Relaxed crystal structures

CuTaO3 (C2/m), relaxed in PBE0:
{"group": "C2/m", "cell": {"a": 9.566, "b": 8.56, "c": 6.903, "beta": 87.78}, "sites": [["Cu", "4g", 0, 0.1657, 0], ["Cu", "4i", 0.2223, 0, 0.2034], ["Ta", "4h", 0, 0.2, 0.5], ["Ta", "4i", 0.2456, 0, 0.7197], ["O", "4i", 0.1303, 0, 0.4439], ["O", "4i", 0.3035, 0, 0.9636], ["O", "8j", 0.0892, 0.1622, 0.7517], ["O", "8j", 0.1331, 0.3383, 0.3948]]}
